Relaxed surfaces of YSi2 (I41/amd)

Miller indices refer to the conventional cell with roughly a = 4.0 Å, c = 14.6 Å. A slab's termination, or an adsorbate's site, needn't be the most stable one. Unless it was free, the lattice is the bulk crystal's, which may come from another functional.

A (112) slab (16 Si and 8 Y atoms), relaxed in RPBE:
24
Lattice="5.6025 0 0 0 8.0607 0 0 0 24.0299" pbc="T T F"
Si 3.468 0.718 7.508
Si 4.935 4.749 7.508
Y 0.681 1.804 8.208
Y 2.12 5.835 8.208
Si 3.467 2.999 8.348
Si 4.937 7.029 8.348
Si 2.126 3.541 10.293
Si 0.675 7.571 10.293
Y 3.493 0.644 10.708
Y 4.911 4.674 10.708
Si 0.712 1.785 11.113
Si 2.09 5.815 11.113
Si 4.891 2.382 12.917
Si 3.513 6.413 12.917
Y 2.11 3.523 13.322
Y 0.691 7.553 13.322
Si 3.476 0.626 13.737
Si 4.927 4.657 13.737
Si 2.136 1.168 15.682
Si 0.666 5.198 15.682
Y 4.921 2.362 15.822
Y 3.483 6.393 15.822
Si 2.134 3.448 16.522
Si 0.667 7.479 16.522

A (112) slab with H added as an adsorbate (1 H, 32 Si and 16 Y atoms), relaxed in RPBE with the first 24 atoms held:
49
Lattice="5.6025 8.0607 0 -5.6025 8.0607 0 0 0 24.0299" pbc="T T F"
Si -0.667 4.749 6.258
Si -2.134 8.779 6.258
Si 3.468 8.779 6.258
Si -0.667 12.809 6.258
Y 0.681 1.804 6.958
Y -3.483 5.835 6.958
Y 2.12 5.835 6.958
Y 0.681 9.865 6.958
Si -0.666 7.029 7.098
Si -2.136 11.059 7.098
Si 3.467 11.059 7.098
Si -0.666 15.09 7.098
Si 2.126 3.541 9.043
Si -4.927 7.571 9.043
Si 0.675 7.571 9.043
Si 2.126 11.601 9.043
Y -0.691 4.674 9.458
Y -2.11 8.704 9.458
Y 3.493 8.704 9.458
Y -0.691 12.735 9.458
Si 0.712 1.785 9.863
Si -3.513 5.815 9.863
Si 2.09 5.815 9.863
Si 0.712 9.845 9.863
Si -0.713 2.395 11.66
Si -2.098 6.427 11.677
Si 3.516 6.418 11.663
Si -0.706 10.457 11.658
Y 2.089 3.521 12.067
Y -4.913 7.551 12.08
Y 0.701 7.552 12.091
Y 2.103 11.592 12.083
Si -0.68 4.669 12.485
Si -2.116 8.71 12.49
Si 3.486 8.695 12.482
Si -0.698 12.712 12.52
Si 0.68 5.33 14.373
Si -3.437 9.171 14.411
Si 2.163 9.275 14.42
Si 0.662 13.25 14.449
Y -0.668 2.398 14.556
Y -2.126 6.358 14.583
Y 3.488 6.437 14.582
Y -0.665 10.417 14.579
Si 2.181 3.53 15.19
Si -4.927 7.468 15.278
Si 0.692 7.568 15.308
Si 2.148 11.526 15.309
H 1.122 3.055 16.229

A (112) slab with H added as an adsorbate (1 H, 32 Si and 16 Y atoms), relaxed in RPBE with the first 24 atoms held:
49
Lattice="5.6025 8.0607 0 -5.6025 8.0607 0 0 0 24.0299" pbc="T T F"
Si -0.667 4.749 6.258
Si -2.134 8.779 6.258
Si 3.468 8.779 6.258
Si -0.667 12.809 6.258
Y 0.681 1.804 6.958
Y -3.483 5.835 6.958
Y 2.12 5.835 6.958
Y 0.681 9.865 6.958
Si -0.666 7.029 7.098
Si -2.136 11.059 7.098
Si 3.467 11.059 7.098
Si -0.666 15.09 7.098
Si 2.126 3.541 9.043
Si -4.927 7.571 9.043
Si 0.675 7.571 9.043
Si 2.126 11.601 9.043
Y -0.691 4.674 9.458
Y -2.11 8.704 9.458
Y 3.493 8.704 9.458
Y -0.691 12.735 9.458
Si 0.712 1.785 9.863
Si -3.513 5.815 9.863
Si 2.09 5.815 9.863
Si 0.712 9.845 9.863
Si -0.703 2.387 11.665
Si -2.101 6.391 11.677
Si 3.502 6.439 11.662
Si -0.712 10.419 11.674
Y 2.107 3.521 12.077
Y 0.688 7.529 12.079
Y -4.915 7.553 12.086
Y 2.107 11.567 12.08
Si -0.67 4.657 12.494
Si -2.119 8.668 12.491
Si 3.486 8.703 12.498
Si -0.686 12.722 12.465
Si 0.769 13.329 14.332
Si 0.671 5.206 14.43
Si 2.14 9.224 14.426
Si -3.446 9.262 14.417
Y -0.688 2.398 14.578
Y -2.101 6.392 14.588
Y 3.491 6.372 14.565
Y -0.666 10.435 14.573
Si 2.121 3.454 15.326
Si 0.688 7.473 15.292
Si -4.894 7.586 15.303
Si 2.148 11.49 15.3
H -0.449 13.028 15.344
